Cs2MgIBr3 (Immm)

Cs2MgIBr3 was modelled from Cs2MgBr4 (I4/mmm; itself a constructed crystal) by replacing 25% of the Br by I in an ordered pattern.

Our DFT code relaxed the cell in r2SCAN, with our DFT code's soft PAW datasets, plane waves to 500 eV, Gaussian smearing of 0.02 eV. That geometry also served for G0W0@HSE06 (VASP). A copy was also relaxed with PBEsol (our DFT code).

Computing times, on virtual CPUs of a shared AMD EPYC server
Method | k-points | One run
r2SCAN (our DFT code) | 5×5×5 | 48 s on 1 CPU
PBEsol (our DFT code) | 5×5×5 | 32 s on 1 CPU
HISS (our DFT code) | 3×3×3 | 52 s on 1 CPU
HSE06 (VASP) | 3×3×3 | not given
G0W0@HSE06 (VASP) | 2×2×2 | not given
evGW0@r2SCAN (VASP) | 2×2×2 | not given
One run is the wall time to compute the 7-atom cell from scratch, at fixed geometry with those k-points, plus any analysis of its bands, orbitals and charges, which differs between methods.

The G0W0@HSE06 gap is rough, as its basis and k-mesh aren't fully converged. Spin-orbit coupling is left out of the properties listed below, though the crystal holds I. The formation energy's elemental references include the Br2 molecule and the I2 molecule.

Orthorhombic, Immm (No. 71), with a = 5.442 Å, b = 5.791 Å, c = 17.866 Å
Mg 2a (0, 0, 0)
I 2d (0, 1/2, 0)
Br 2b (1/2, 0, 0), 4i (0, 0, 0.1500)
Cs 4i (0, 0, 0.3531)

Property | Method and value
Band gap (eV) | r2SCAN gives 3.97, G0W0@HSE06 gives 5.86, PBEsol gives 3.32
Formation energy (eV/atom) | r2SCAN gives −1.919, PBEsol gives −1.729
Volume per atom (Å³) | r2SCAN gives 40.21, PBEsol gives 38.67
Bulk modulus (GPa) | PBEsol gives 16
Harmonic-mean electron mass (m_e) | r2SCAN gives 0.400, PBEsol gives 0.372

In r2SCAN the gap is indirect; the valence edge is mainly I p and Br p; the conduction edge is mainly Mg s and Cs s. The self-consistent evGW0@r2SCAN in the program VASP gives a band gap of 5.98 eV.

At 0 K, r2SCAN finds no imaginary vibration at the zone centre, though the machine-learned potential PET-OMAD-S finds a vibration that is very soft or unstable. Its r2SCAN energy of mixing from Cs2MgBr4 and Cs2MgI4 in the I4/mmm structure is +30 meV/atom.